Relaxed point defects in Mg2SnSiN4 (I-42m)

Each is one defect in a periodic cell, named by the atoms that it adds and removes. Nearby atoms may have rearranged, and its site needn't be the most stable one. Unless it was free, the lattice is the bulk crystal's, which may come from another functional.

One N vacancy (Mg18N35Si9Sn9, charge +3), relaxed in r2SCAN:
71
Lattice="0 0 -9.4824 -6.767 -6.767 -4.7412 -6.767 6.767 -4.7412" pbc="T T T"
Mg -11.086 -0.154 -16.786
N -10.061 -0.975 -15.288
Si -9.021 0.003 -14.242
Si -8.955 4.576 -14.226
N -5.486 -3.503 -13.168
N -10.035 0.995 -13.155
N -8.041 3.521 -13.156
N -5.526 5.49 -13.157
N -10.003 -3.528 -13.136
N -12.522 -1.011 -13.135
N -8.057 -0.977 -13.147
N -5.497 0.981 -13.143
Mg -6.918 -4.321 -12.046
Mg -9.044 -2.241 -11.851
Mg -4.516 -2.236 -11.871
Mg -6.756 -0.009 -11.859
Mg -4.523 2.251 -11.855
Mg -6.762 4.494 -11.857
Mg -11.28 0.005 -11.835
Mg -8.965 2.252 -11.82
N -3.165 -3.166 -10.621
N -10.289 -1.265 -10.554
N -5.773 -1.282 -10.562
N -7.738 1.253 -10.56
N -3.264 1.272 -10.552
N -5.785 3.245 -10.564
N -7.74 -3.296 -10.547
N -7.749 5.781 -10.545
Si -6.766 -2.253 -9.5
Sn -13.516 0.014 -9.494
Sn -8.99 -0.014 -9.509
Sn -4.527 0.007 -9.48
Si -6.759 2.25 -9.484
Si -2.267 2.251 -9.49
Sn -9.087 4.441 -9.464
Sn -4.502 4.457 -9.498
Sn -4.239 -4.233 -9.288
Si -7.036 6.493 -9.192
N -5.775 -3.263 -8.409
N -10.292 -3.239 -8.397
N -7.748 -1.286 -8.408
N -3.246 -1.276 -8.414
N -1.273 1.238 -8.417
N -10.273 1.282 -8.425
N -5.782 1.269 -8.403
N -7.754 3.255 -8.42
Mg -6.762 -4.513 -7.092
Mg -9.007 -2.279 -7.11
Mg -4.514 -2.198 -7.077
Mg -6.776 0.01 -7.12
Mg -2.267 0.001 -7.116
Mg -9.003 2.249 -7.128
Mg -4.512 2.24 -7.113
Mg -6.766 4.452 -7.068
N -3.537 -3.539 -5.861
N -5.501 -5.501 -5.827
N -8.031 -3.52 -5.811
N -5.515 -0.97 -5.818
N -8.048 0.994 -5.82
N -3.517 0.978 -5.822
N -5.492 3.499 -5.81
N -7.992 5.537 -5.833
Si -4.52 -4.519 -4.764
Sn -6.782 -2.22 -4.766
Sn -2.306 2.263 -4.755
Si -4.514 0.006 -4.743
Sn -6.758 2.239 -4.737
Si -4.514 4.497 -4.749
N -3.507 -0.99 -3.68
N -1.006 1.007 -3.652
Mg -2.312 -0.005 -2.325

One N vacancy (Mg18N35Si9Sn9, charge +1), relaxed in r2SCAN:
71
Lattice="0 0 -9.4824 -6.767 -6.767 -4.7412 -6.767 6.767 -4.7412" pbc="T T T"
N -12.265 -1.242 -17.872
Mg -11.182 -0.014 -16.656
N -10.036 -0.983 -15.295
N -9.991 3.54 -15.303
Sn -11.349 2.184 -14.377
Si -9.013 -4.507 -14.214
Si -9.031 0.012 -14.218
Sn -6.767 2.247 -14.213
Si -9.021 4.511 -14.221
N -5.484 -3.502 -13.164
N -10.044 1.002 -13.18
N -8.007 -5.498 -13.13
N -10.005 -3.523 -13.132
N -12.524 -1.008 -13.124
N -8.04 -0.984 -13.147
N -5.492 0.983 -13.147
N -8.021 3.53 -13.142
Mg -6.78 -4.417 -11.911
Mg -6.764 0.001 -11.855
Mg -9.04 2.254 -11.891
Mg -6.755 4.505 -11.859
Mg -4.498 -2.252 -11.843
Mg -9.022 -2.247 -11.848
Mg -11.256 0.023 -11.847
Mg -4.511 2.249 -11.848
N -7.75 -3.271 -10.554
N -10.284 -1.261 -10.553
N -5.78 -1.266 -10.56
N -7.757 1.28 -10.575
N -5.775 3.253 -10.56
N -3.246 1.272 -10.539
N -7.73 5.801 -10.55
Si -6.753 -2.266 -9.476
Si -11.274 -2.247 -9.473
Sn -8.996 0.002 -9.495
Sn -4.519 -0.001 -9.471
Si -6.766 2.256 -9.49
Sn -4.492 4.48 -9.494
Si -6.926 6.606 -9.277
N -5.764 -3.279 -8.44
N -10.289 -3.238 -8.392
N -7.75 -1.273 -8.407
N -3.236 -1.256 -8.401
N -10.265 1.283 -8.429
N -5.784 1.274 -8.405
N -7.751 3.259 -8.415
Mg -4.512 -2.276 -7.151
Mg -6.744 -4.491 -7.106
Mg -9.012 -2.257 -7.107
Mg -6.764 0 -7.114
Mg -2.26 0.01 -7.118
Mg -9.016 2.266 -7.103
Mg -4.517 2.254 -7.107
Mg -6.773 4.478 -7.071
N -5.5 -5.501 -5.82
N -8.026 -3.518 -5.81
N -3.527 -3.528 -5.845
N -5.485 -0.993 -5.834
N -8.032 0.985 -5.82
N -3.513 0.989 -5.819
N -5.494 3.52 -5.798
Sn -6.761 -6.762 -4.751
Si -4.509 -4.51 -4.757
Sn -6.763 -2.231 -4.753
Sn -2.287 2.273 -4.752
Sn -2.297 -2.298 -4.735
Si -4.51 -0.001 -4.749
N -3.508 -0.987 -3.674
N -1.01 1.004 -3.64
Mg -2.29 -0.009 -2.329
N -1.254 -1.255 -1.07

One N vacancy (Mg18N35Si9Sn9, charge -1), loosely relaxed in r2SCAN:
71
Lattice="0 0 -9.4824 -6.767 -6.767 -4.7412 -6.767 6.767 -4.7412" pbc="T T T"
N -12.24 -1.247 -17.853
Mg -11.301 0.054 -16.517
N -10.027 -0.984 -15.287
Sn -11.239 2.267 -14.452
Sn -6.733 -6.73 -14.192
Si -9.014 -4.511 -14.22
Si -9.027 0.012 -14.209
Sn -6.779 2.267 -14.227
N -8.03 -1.005 -13.151
N -9.999 1.014 -13.158
N -5.513 0.995 -13.151
N -8.02 -5.473 -13.114
N -5.507 -3.55 -13.131
N -8.005 3.547 -13.138
Mg -9.014 -2.269 -11.852
Mg -11.285 0.027 -11.896
Mg -6.774 -0.001 -11.857
Mg -4.51 2.248 -11.854
Mg -9.035 2.273 -11.872
Mg -6.724 -4.554 -11.767
Mg -4.509 -2.273 -11.827
Mg -6.761 4.515 -11.834
N -3.104 -3.103 -10.599
N -10.293 -1.265 -10.573
N -5.787 -1.261 -10.559
N -12.268 1.263 -10.565
N -7.763 1.27 -10.562
N -3.24 1.265 -10.554
N -10.323 3.209 -10.561
N -5.772 3.232 -10.555
N -7.75 -3.264 -10.547
Si -6.748 -2.271 -9.47
Si -11.278 -2.243 -9.476
Si -2.196 -2.194 -9.479
Sn -9.029 0 -9.487
Sn -4.505 -0.011 -9.482
Si -11.289 2.235 -9.485
Si -6.771 2.249 -9.477
Sn -4.525 4.513 -9.479
N -5.74 -3.255 -8.431
N -7.762 -1.272 -8.41
N -3.224 -1.238 -8.397
N -10.296 1.253 -8.406
N -5.774 1.255 -8.406
N -7.754 3.222 -8.385
N -3.249 3.245 -8.407
N -5.804 5.788 -8.438
Mg -6.739 -4.526 -7.158
Mg -9.032 -2.25 -7.11
Mg -4.493 -2.279 -7.137
Mg -6.764 -0.012 -7.113
Mg -2.257 0.007 -7.092
Mg -9.038 2.258 -7.089
Mg -4.521 2.26 -7.111
Mg -6.782 4.529 -7.106
N -8.028 -3.533 -5.831
N -1.108 -1.103 -5.817
N -5.494 -1.007 -5.821
N -8.027 0.98 -5.819
N -3.54 0.996 -5.814
N -5.504 3.536 -5.815
Si -0.082 -0.062 -4.848
Sn -6.759 -2.277 -4.74
Sn -2.323 -2.32 -4.708
Si -4.521 -0.006 -4.738
Sn -2.258 2.243 -4.736
N -1 0.961 -3.684
N -3.524 3.521 -3.665
N -3.551 -0.988 -3.644
Mg -2.25 -0.015 -2.359
N -1.195 -1.192 -1.047

One N vacancy (Mg18N35Si9Sn9, charge +2, atomic moments summing to 0.5 μB), loosely relaxed in r2SCAN:
71
Lattice="0 0 -9.4824 -6.767 -6.767 -4.7412 -6.767 6.767 -4.7412" pbc="T T T"
N -12.275 -1.255 -17.881
Mg -11.138 -0.07 -16.713
N -10.048 -0.982 -15.293
N -9.959 3.573 -15.331
Si -9.019 -4.51 -14.22
Si -9.021 0.003 -14.232
Sn -6.764 2.245 -14.214
Si -8.995 4.536 -14.212
N -5.48 -3.5 -13.164
N -8.043 -0.984 -13.15
N -10.036 0.995 -13.173
N -5.492 0.979 -13.15
N -8.019 -5.51 -13.139
N -10.005 -3.525 -13.134
N -8.022 3.526 -13.145
Mg -6.836 -4.373 -11.97
Mg -9.03 -2.245 -11.852
Mg -4.504 -2.239 -11.856
Mg -6.761 -0.001 -11.86
Mg -4.516 2.248 -11.853
Mg -9.016 2.26 -11.869
Mg -6.757 4.5 -11.856
Mg -11.264 0.016 -11.838
N -7.748 -3.282 -10.551
N -10.283 -1.264 -10.554
N -5.779 -1.27 -10.562
N -7.753 1.273 -10.575
N -5.778 3.249 -10.563
N -3.254 1.276 -10.542
N -7.741 5.79 -10.541
Sn -4.435 -4.434 -9.499
Si -11.275 -2.255 -9.479
Si -6.763 -2.255 -9.489
Sn -13.525 0.007 -9.489
Sn -8.996 0.001 -9.505
Sn -4.52 0.002 -9.473
Si -6.766 2.255 -9.492
Sn -9.082 4.45 -9.468
Sn -4.496 4.467 -9.497
Si -7.001 6.531 -9.213
N -5.772 -3.268 -8.43
N -10.29 -3.24 -8.394
N -7.751 -1.274 -8.411
N -3.239 -1.258 -8.404
N -10.266 1.288 -8.425
N -5.786 1.274 -8.41
N -7.751 3.261 -8.418
N -5.756 5.757 -8.384
Mg -6.75 -4.497 -7.097
Mg -9.01 -2.265 -7.112
Mg -4.507 -2.251 -7.128
Mg -6.765 0.004 -7.12
Mg -2.263 0.007 -7.115
Mg -4.516 2.247 -7.111
Mg -9.003 2.261 -7.114
Mg -6.772 4.463 -7.061
N -5.503 -5.504 -5.821
N -8.03 -3.516 -5.811
N -3.534 -3.534 -5.85
N -5.494 -0.988 -5.833
N -8.035 0.986 -5.822
N -3.516 0.985 -5.822
N -5.489 3.511 -5.801
N -8.011 5.52 -5.816
Si -4.515 -4.515 -4.76
Sn -6.766 -2.228 -4.762
Si -4.51 -0.002 -4.75
Sn -2.299 2.268 -4.755
N -3.505 -0.986 -3.676
N -1.011 1.007 -3.64
Mg -2.303 -0.009 -2.319

One Mg vacancy (Mg17N36Si9Sn9, charge -2), relaxed in r2SCAN:
71
Lattice="0 0 -9.4824 -6.767 -6.767 -4.7412 -6.767 6.767 -4.7412" pbc="T T T"
N -12.275 -1.252 -17.902
Mg -11.335 0.065 -16.605
N -10.018 -0.976 -15.318
N -12.514 0.912 -15.219
Sn -6.782 -6.708 -14.2
Sn -6.753 -2.317 -14.202
Sn -11.284 -2.24 -14.231
Si -9.024 -0.006 -14.225
N -5.424 -3.492 -13.23
N -8.026 -1.007 -13.162
N -10.005 0.985 -13.151
N -5.51 0.987 -13.151
N -8.024 3.521 -13.151
Mg -8.965 -2.323 -11.865
Mg -11.271 -0.017 -11.862
Mg -6.761 -0.025 -11.856
Mg -9.007 2.24 -11.875
Mg -4.526 2.267 -11.875
Mg -6.773 4.531 -11.856
Mg -4.576 -2.315 -11.845
N -10.282 -1.282 -10.576
N -12.251 1.259 -10.587
N -7.743 1.255 -10.567
N -3.288 1.276 -10.6
N -10.246 3.232 -10.601
N -5.79 3.254 -10.567
N -3.26 -3.254 -10.548
N -7.787 -3.168 -10.48
N -5.77 -1.252 -10.534
N -7.763 5.76 -10.534
Sn -8.961 -4.499 -9.508
Sn -4.571 -4.525 -9.507
Si -11.276 -2.253 -9.483
Si -2.26 -2.256 -9.485
Si -6.777 -2.247 -9.458
Sn -9.017 -0.018 -9.489
Sn -4.493 0.004 -9.479
Si -2.266 2.243 -9.509
Si -11.268 2.264 -9.509
Si -6.767 2.253 -9.485
Si -6.757 6.754 -9.458
N -1.342 1.235 -8.488
N -5.774 -3.23 -8.38
N -3.231 -1.262 -8.391
N -7.746 -1.224 -8.367
N -10.273 1.258 -8.434
N -5.767 1.277 -8.402
N -7.766 3.23 -8.402
N -3.261 3.251 -8.434
N -5.788 5.733 -8.367
Mg -6.767 -4.514 -7.112
Mg -4.497 -2.25 -7.105
Mg -9.03 -2.243 -7.122
Mg -6.753 0.014 -7.094
Mg -2.19 0.055 -7.104
Mg -9.045 2.248 -7.113
Mg -4.489 2.259 -7.113
Mg -6.78 4.493 -7.094
N -8.05 -3.519 -5.846
N -5.498 -0.983 -5.818
N -8.034 0.997 -5.818
N -3.505 0.995 -5.806
N -5.498 3.511 -5.817
N -8.035 5.491 -5.818
Sn -2.273 -2.263 -4.737
Si -4.507 -0.004 -4.744
Sn -6.767 2.254 -4.744
N -3.536 -0.997 -3.651
N -3.529 3.523 -3.668
N -0.994 0.971 -3.639
Mg -2.27 -0.01 -2.364

One Mg vacancy (Mg17N36Si9Sn9, charge -1, atomic moments summing to 0.7 μB), loosely relaxed in r2SCAN:
71
Lattice="0 0 -9.4824 -6.767 -6.767 -4.7412 -6.767 6.767 -4.7412" pbc="T T T"
N -12.268 -1.257 -17.9
Mg -11.338 0.064 -16.607
N -10.03 -0.969 -15.313
N -12.517 0.93 -15.209
Sn -11.283 -2.246 -14.232
Si -9.029 0.002 -14.225
N -5.449 -3.488 -13.252
N -8.033 -1.002 -13.16
N -10.006 0.991 -13.146
N -5.508 0.984 -13.149
N -8.026 3.524 -13.149
Mg -8.963 -2.323 -11.869
Mg -11.26 -0.024 -11.865
Mg -6.765 -0.018 -11.855
Mg -9.007 2.246 -11.869
Mg -4.526 2.26 -11.869
Mg -6.769 4.525 -11.855
Mg -4.582 -2.317 -11.838
N -10.269 -1.291 -10.572
N -12.25 1.253 -10.593
N -7.747 1.259 -10.564
N -3.274 1.267 -10.59
N -10.258 3.24 -10.589
N -5.786 3.25 -10.564
N -7.786 -3.185 -10.467
N -3.262 -3.247 -10.547
N -5.776 -1.255 -10.534
N -7.758 5.764 -10.535
Sn -8.982 -4.513 -9.485
Sn -4.552 -4.513 -9.487
Si -2.255 -2.254 -9.484
Sn -9.018 -0.012 -9.49
Sn -4.502 0.006 -9.478
Si -11.266 2.247 -9.523
Si -6.767 2.254 -9.483
Si -2.268 2.26 -9.523
Si -6.766 -2.241 -9.447
Si -6.767 6.75 -9.449
N -1.317 1.231 -8.51
N -5.767 -3.226 -8.376
N -7.752 -1.23 -8.374
N -3.221 -1.245 -8.396
N -10.281 1.264 -8.431
N -5.769 1.277 -8.402
N -7.765 3.232 -8.402
N -3.253 3.243 -8.432
N -5.781 5.74 -8.375
Mg -6.766 -4.515 -7.116
Mg -9.041 -2.236 -7.123
Mg -4.49 -2.238 -7.106
Mg -6.76 0.018 -7.098
Mg -2.184 0.058 -7.099
Mg -9.042 2.251 -7.11
Mg -4.491 2.255 -7.11
Mg -6.773 4.489 -7.098
N -8.049 -3.512 -5.853
N -5.501 -0.98 -5.823
N -8.037 0.998 -5.817
N -3.504 0.988 -5.806
N -5.497 3.51 -5.816
N -8.032 5.489 -5.824
Sn -6.76 -6.742 -4.747
Sn -6.774 -2.282 -4.749
Sn -2.264 -2.264 -4.735
Si -4.512 -0.005 -4.742
Sn -6.767 2.254 -4.741
Si -4.505 4.505 -4.742
N -3.547 -1.014 -3.654
N -3.528 3.517 -3.663
N -1 0.966 -3.635
Mg -2.276 -0.022 -2.365

One Si vacancy (Mg18N36Si8Sn9, charge -4), loosely relaxed in r2SCAN:
71
Lattice="0 0 -9.4824 -6.767 -6.767 -4.7412 -6.767 6.767 -4.7412" pbc="T T T"
Mg -11.259 -0.008 -16.601
N -9.974 -1.012 -15.312
N -9.982 3.55 -15.295
Sn -6.766 -6.767 -14.221
Si -9.035 0 -14.227
Si -9.016 4.515 -14.232
N -5.512 -3.498 -13.186
N -8.02 3.497 -13.183
N -5.505 5.504 -13.162
N -8.033 -0.977 -13.138
N -9.975 1.011 -13.14
N -5.5 0.975 -13.135
Mg -6.773 -4.492 -11.862
Mg -9.062 -2.254 -11.861
Mg -6.766 -0.003 -11.854
Mg -4.467 2.251 -11.86
Mg -6.761 4.49 -11.86
Mg -4.513 -2.301 -11.847
Mg -11.257 0.003 -11.847
Mg -9.019 2.295 -11.848
N -5.569 -5.568 -10.816
N -7.777 -3.209 -10.57
N -5.788 -1.267 -10.57
N -7.744 1.263 -10.572
N -10.315 3.215 -10.556
N -5.756 3.205 -10.57
N -10.263 -1.257 -10.524
N -12.271 1.259 -10.546
N -3.266 1.254 -10.524
Sn -4.55 -4.551 -9.531
Si -6.765 -2.272 -9.483
Sn -9.004 -0.002 -9.483
Sn -4.528 -0.001 -9.484
Si -6.767 2.265 -9.484
Si -2.252 2.252 -9.474
Sn -8.982 4.55 -9.528
Sn -4.55 4.549 -9.444
N -5.753 -3.21 -8.396
N -7.742 -1.268 -8.396
N -3.269 -1.256 -8.443
N -10.266 1.252 -8.443
N -5.789 1.264 -8.396
N -1.262 1.261 -8.42
N -7.778 3.206 -8.398
N -3.219 3.217 -8.41
N -5.576 5.577 -8.158
N -7.961 -5.57 -8.15
Mg -6.76 -4.491 -7.103
Mg -9.019 -2.3 -7.119
Mg -4.468 -2.254 -7.105
Mg -6.765 -0.003 -7.113
Mg -2.274 0.004 -7.119
Mg -9.066 2.251 -7.107
Mg -4.513 2.293 -7.119
Mg -6.771 4.489 -7.107
N -1.19 -1.191 -6.068
N -8.021 -3.497 -5.78
N -5.5 -0.978 -5.829
N -8.031 0.977 -5.832
N -3.558 1.009 -5.827
N -5.51 3.497 -5.785
N -8.025 5.505 -5.804
Si -4.515 -4.516 -4.751
Sn -6.766 -2.237 -4.742
Si -4.496 -0.003 -4.74
Sn -6.765 2.236 -4.742
Sn -2.216 2.217 -4.699
Si -4.514 4.514 -4.734
N -3.557 -1.013 -3.654
N -3.549 3.548 -3.671
Mg -2.273 -0.008 -2.364

One Si vacancy (Mg18N36Si8Sn9, charge -3, atomic moments summing to 0.7 μB), relaxed in r2SCAN:
71
Lattice="0 0 -9.4824 -6.767 -6.767 -4.7412 -6.767 6.767 -4.7412" pbc="T T T"
N -12.273 -1.256 -17.899
Mg -11.249 -0.012 -16.601
N -12.332 1.189 -15.525
N -9.97 -1.012 -15.313
N -9.979 3.553 -15.297
Sn -11.291 2.24 -14.255
Sn -11.28 -2.247 -14.207
Si -9.028 -0.001 -14.225
N -5.51 -3.508 -13.177
N -8.02 3.51 -13.171
N -8.03 -0.983 -13.141
N -9.973 1.01 -13.14
N -5.503 0.982 -13.14
Mg -6.777 -4.495 -11.852
Mg -9.052 -2.253 -11.861
Mg -11.254 0.013 -11.854
Mg -6.766 -0.002 -11.855
Mg -4.474 2.249 -11.862
Mg -6.748 4.491 -11.855
Mg -4.519 -2.295 -11.844
Mg -9.015 2.289 -11.848
N -7.777 -3.213 -10.568
N -5.786 -1.265 -10.566
N -12.272 1.258 -10.554
N -7.744 1.266 -10.569
N -10.316 3.216 -10.559
N -5.753 3.211 -10.568
N -10.271 -1.257 -10.536
N -3.263 1.255 -10.528
Si -6.766 -2.269 -9.483
Si -11.286 -2.245 -9.478
Si -2.245 -2.245 -9.488
Sn -9.008 -0.001 -9.486
Sn -4.524 -0.001 -9.481
Si -11.286 2.246 -9.491
Si -2.246 2.246 -9.476
Si -6.766 2.264 -9.483
N -5.755 -3.213 -8.399
N -7.746 -1.265 -8.401
N -3.261 -1.257 -8.43
N -10.269 1.255 -8.439
N -5.787 1.266 -8.398
N -1.259 1.259 -8.413
N -7.778 3.211 -8.398
N -3.215 3.216 -8.407
N -5.565 5.567 -8.19
Mg -6.755 -4.497 -7.116
Mg -9.013 -2.294 -7.123
Mg -4.48 -2.253 -7.106
Mg -6.766 -0.002 -7.112
Mg -2.28 0.015 -7.114
Mg -9.058 2.249 -7.104
Mg -4.517 2.289 -7.119
Mg -6.782 4.491 -7.112
N -1.202 -1.202 -6.038
N -8.022 -3.509 -5.791
N -5.502 -0.982 -5.826
N -8.029 0.981 -5.827
N -3.559 1.01 -5.827
N -5.512 3.51 -5.795
Sn -2.253 -2.248 -4.758
Sn -6.766 -6.764 -4.742
Sn -6.766 -2.248 -4.743
Si -4.504 -0.001 -4.742
Sn -6.766 2.246 -4.742
Sn -2.241 2.24 -4.711
N -3.562 -1.012 -3.654
N -3.553 3.553 -3.669
N -1.196 1.185 -3.444
Mg -2.282 -0.013 -2.366
N -1.258 -1.257 -1.067

One Sn vacancy (Mg18N36Si9Sn8, charge -4), relaxed in r2SCAN:
71
Lattice="0 0 -9.4824 -6.767 -6.767 -4.7412 -6.767 6.767 -4.7412" pbc="T T T"
Mg -11.327 0.013 -16.68
N -9.996 -0.933 -15.332
N -12.555 0.976 -15.295
Si -9.067 4.464 -14.288
Si -9.008 -0.001 -14.223
Sn -11.345 2.187 -14.13
N -8.01 -1 -13.153
N -5.521 1.001 -13.153
N -5.453 -3.496 -13.15
N -9.999 0.931 -13.114
N -8.081 3.492 -13.149
N -5.286 5.282 -12.968
Mg -6.751 -4.56 -11.937
Mg -9.024 -2.291 -11.889
Mg -6.765 -0.001 -11.852
Mg -4.507 2.29 -11.89
Mg -6.783 4.557 -11.937
Mg -4.476 -2.26 -11.815
Mg -11.327 -0.017 -11.768
Mg -9.056 2.256 -11.815
N -12.049 1.482 -10.737
N -7.698 -3.231 -10.59
N -10.261 -1.314 -10.555
N -5.763 -1.244 -10.55
N -7.766 1.243 -10.55
N -3.27 1.314 -10.556
N -5.833 3.23 -10.591
N -7.742 5.788 -10.554
N -3.375 -3.376 -10.496
N -10.156 3.375 -10.496
Sn -4.579 4.58 -9.576
Si -6.765 -2.243 -9.482
Sn -9.069 -0.001 -9.481
Sn -4.463 0.001 -9.482
Si -6.766 2.242 -9.482
Si -11.231 2.301 -9.547
Si -6.766 6.766 -9.482
Si -2.301 2.302 -9.416
Sn -8.953 4.58 -9.388
N -10.156 -3.375 -8.469
N -3.375 3.376 -8.469
N -5.832 -3.231 -8.373
N -3.271 -1.313 -8.409
N -7.767 -1.244 -8.413
N -5.765 1.243 -8.413
N -10.26 1.314 -8.408
N -7.699 3.23 -8.373
N -5.789 5.788 -8.41
N -1.484 1.484 -8.224
Mg -2.204 -0.017 -7.196
Mg -9.055 -2.26 -7.148
Mg -4.506 -2.29 -7.075
Mg -6.766 -0.001 -7.111
Mg -9.025 2.289 -7.074
Mg -4.475 2.256 -7.149
Mg -6.78 -4.561 -7.026
Mg -6.749 4.557 -7.028
N -8.245 5.283 -5.994
N -8.078 -3.495 -5.813
N -5.521 -1 -5.81
N -3.532 0.931 -5.85
N -8.01 1.001 -5.81
N -5.45 3.492 -5.815
Sn -2.186 2.187 -4.833
Sn -6.765 -2.302 -4.74
Si -4.522 -0.001 -4.74
Sn -6.766 2.301 -4.74
Si -4.465 4.464 -4.676
N -0.976 0.977 -3.669
N -3.535 -0.934 -3.631
Mg -2.204 0.013 -2.284

One Sn vacancy (Mg18N36Si9Sn8, charge -3, atomic moments summing to 0.7 μB), relaxed in r2SCAN:
71
Lattice="0 0 -9.4824 -6.767 -6.767 -4.7412 -6.767 6.767 -4.7412" pbc="T T T"
Mg -11.322 0.017 -16.674
N -10.007 -0.944 -15.333
N -12.557 0.976 -15.301
Sn -11.338 -2.195 -14.294
Si -9.067 4.463 -14.259
Si -9.021 -0.001 -14.224
Sn -11.336 2.195 -14.16
N -8.018 -0.995 -13.155
N -5.515 0.995 -13.155
N -5.461 -3.493 -13.145
N -10.011 0.945 -13.118
N -8.074 3.49 -13.144
N -5.307 5.303 -13.005
Mg -6.749 -4.557 -11.932
Mg -9.021 -2.283 -11.885
Mg -6.766 -0.001 -11.852
Mg -4.511 2.28 -11.886
Mg -6.786 4.552 -11.93
Mg -4.485 -2.256 -11.82
Mg -11.322 -0.021 -11.775
Mg -9.048 2.252 -11.818
N -12.065 1.464 -10.701
N -7.713 -3.245 -10.587
N -10.258 -1.307 -10.559
N -3.274 1.307 -10.56
N -5.821 3.241 -10.59
N -7.741 5.789 -10.559
N -3.35 -3.351 -10.509
N -5.77 -1.252 -10.549
N -7.761 1.249 -10.549
N -10.178 3.354 -10.505
Si -6.765 -2.257 -9.482
Sn -9.056 -0.001 -9.481
Sn -4.475 -0.001 -9.482
Si -11.229 2.303 -9.518
Si -6.766 2.254 -9.482
Si -6.766 6.766 -9.482
Si -2.303 2.303 -9.446
Sn -8.96 4.573 -9.411
N -10.182 -3.35 -8.455
N -3.353 3.354 -8.458
N -7.741 -5.791 -8.403
N -5.818 -3.245 -8.376
N -7.761 -1.252 -8.415
N -3.273 -1.307 -8.404
N -5.77 1.25 -8.414
N -10.257 1.307 -8.403
N -7.709 3.241 -8.373
N -5.79 5.789 -8.405
N -1.466 1.464 -8.262
Mg -2.209 -0.021 -7.189
Mg -9.046 -2.256 -7.144
Mg -4.51 -2.283 -7.078
Mg -6.766 -0.002 -7.111
Mg -9.019 2.28 -7.078
Mg -4.483 2.252 -7.145
Mg -6.782 -4.557 -7.032
Mg -6.746 4.552 -7.034
N -8.225 5.302 -5.959
N -8.07 -3.493 -5.818
N -5.513 -0.995 -5.808
N -3.52 0.945 -5.846
N -8.016 0.995 -5.808
N -5.457 3.49 -5.819
Sn -2.195 2.196 -4.804
Sn -6.765 -2.289 -4.74
Si -4.51 -0.001 -4.74
Sn -6.766 2.289 -4.74
Si -4.465 4.464 -4.705
N -3.524 -0.945 -3.631
Mg -2.209 0.017 -2.29

One interstitial N atom (Mg18N37Si9Sn9, charge +1, atomic moments summing to 1.4 μB), loosely relaxed in r2SCAN:
73
Lattice="0 0 -9.4824 -6.767 -6.767 -4.7412 -6.767 6.767 -4.7412" pbc="T T T"
Mg -11.149 -0.065 -16.706
N -11.979 1.527 -15.568
N -10.031 -0.988 -15.281
Sn -6.744 -6.744 -14.205
Si -9.021 -0.003 -14.219
Sn -6.768 2.25 -14.219
Si -8.943 4.587 -14.229
N -5.503 -3.502 -13.209
N -8.041 -0.996 -13.143
N -9.995 0.993 -13.108
N -5.507 0.993 -13.14
N -8.023 3.535 -13.147
N -5.503 5.489 -13.143
Mg -6.834 -4.391 -11.96
Mg -11.299 -0.01 -11.857
Mg -6.752 -0.019 -11.857
Mg -9.033 -2.259 -11.849
Mg -4.531 -2.277 -11.847
Mg -8.957 2.258 -11.815
Mg -4.524 2.256 -11.849
Mg -6.776 4.509 -11.828
N -6.14 -6.102 -10.706
N -3.141 -3.141 -10.578
N -10.298 -1.277 -10.569
N -7.723 1.252 -10.56
N -3.262 1.265 -10.555
N -7.755 -3.266 -10.539
N -5.774 -1.286 -10.548
N -5.782 3.243 -10.549
Si -6.771 -2.255 -9.479
Sn -9.002 -0.015 -9.524
Sn -4.515 -0.002 -9.477
Si -11.293 2.237 -9.524
Si -6.761 2.246 -9.468
Si -2.269 2.249 -9.487
Sn -4.512 4.483 -9.486
Sn -9.122 4.409 -9.424
Sn -4.244 -4.243 -9.28
N -10.262 1.265 -8.472
N -5.775 -3.228 -8.368
N -7.763 -1.273 -8.404
N -3.231 -1.261 -8.406
N -5.772 1.259 -8.399
N -1.28 1.261 -8.405
N -7.767 3.211 -8.383
N -3.245 3.241 -8.4
N -5.797 5.751 -8.409
Mg -6.776 -4.533 -7.115
Mg -9.024 -2.267 -7.107
Mg -4.51 -2.193 -7.072
Mg -6.783 0.014 -7.116
Mg -2.257 -0.011 -7.087
Mg -9.042 2.235 -7.105
Mg -4.51 2.241 -7.108
Mg -6.773 4.476 -7.088
N -3.549 -3.55 -5.864
N -5.515 -5.515 -5.837
N -8.043 -3.532 -5.827
N -1.127 -1.128 -5.754
N -5.517 -0.961 -5.816
N -8.051 0.991 -5.807
N -3.525 0.981 -5.807
N -5.5 3.505 -5.814
N -7.973 5.559 -5.817
Sn -6.783 -2.239 -4.776
Si -4.52 0.001 -4.726
Sn -2.282 2.252 -4.745
Si -4.516 4.498 -4.745
Si -0.208 -0.206 -4.63
N -1.02 0.968 -3.662
N -3.524 3.521 -3.659
N -3.554 -1.004 -3.642
Mg -2.292 -0.01 -2.345
